Relaxed surfaces of GaSeI (Pca21)

Miller indices refer to the conventional cell with roughly a = 6.7 Å, b = 8.8 Å, c = 6.3 Å. A slab's termination, or an adsorbate's site, needn't be the most stable one. Unless it was free, the lattice is the bulk crystal's, which may come from another functional.

A (010) slab (8 Ga, 8 I and 8 Se atoms), relaxed in r2SCAN+rVV10:
24
Lattice="6.3796 0 0 0 6.6963 0 0 0 29.637" pbc="T T F"
I 2.372 0.305 7.14
I 5.561 3.043 7.14
Se 2.434 3.764 9.26
Ga 6.359 3.947 9.33
Ga 3.169 6.097 9.33
Se 5.624 6.281 9.26
Ga 6.359 0.599 11.337
Ga 3.169 2.749 11.337
Se 2.434 0.416 11.406
Se 5.624 2.932 11.406
I 2.372 3.653 13.526
I 5.561 6.391 13.526
I 2.372 0.305 16.111
I 5.561 3.043 16.111
Se 2.434 3.764 18.231
Se 5.624 6.281 18.231
Ga 6.359 3.947 18.3
Ga 3.169 6.097 18.3
Ga 6.359 0.599 20.307
Ga 3.169 2.749 20.307
Se 2.434 0.416 20.377
Se 5.624 2.932 20.377
I 2.372 3.653 22.497
I 5.561 6.391 22.497

A (120) slab (12 Ga, 12 I and 12 Se atoms), relaxed in r2SCAN+rVV10 with the first 18 atoms held:
36
Lattice="6.3796 0 0 0 16.1195 0 0 0 28.9025" pbc="T T F"
I 2.372 12.385 12.786
Se 2.434 0.319 12.949
Ga 6.359 0.51 12.993
Se 2.434 4.296 13.029
I 2.372 8.165 13.07
Ga 6.359 4.409 13.189
Ga 3.169 2.297 14.19
Se 5.624 2.41 14.35
I 5.561 14.66 14.309
Ga 3.169 6.195 14.386
Se 5.624 6.387 14.43
I 5.561 10.44 14.593
I 2.372 1.83 16.512
Se 2.434 5.883 16.676
Ga 6.359 6.074 16.72
Se 2.434 9.859 16.756
I 2.372 13.729 16.796
Ga 6.359 9.973 16.916
I 5.79 15.436 7.13
I 2.409 2.672 9.343
Se 2.488 14.865 9.374
Ga 6.363 14.878 9.51
Se 5.734 12.81 10.457
Ga 3.197 0.708 10.657
Se 5.653 0.815 10.702
I 5.583 4.929 10.872
Ga 3.55 13.334 10.863
Ga 3.145 7.867 17.92
I 5.577 4.113 18.062
Se 5.606 7.976 18.07
Ga 3.065 11.758 18.205
Se 5.578 11.878 18.249
I 2.374 7.436 20.264
Ga 0.242 11.161 20.271
Se 2.462 11.647 20.48
I 5.511 10.044 22.154
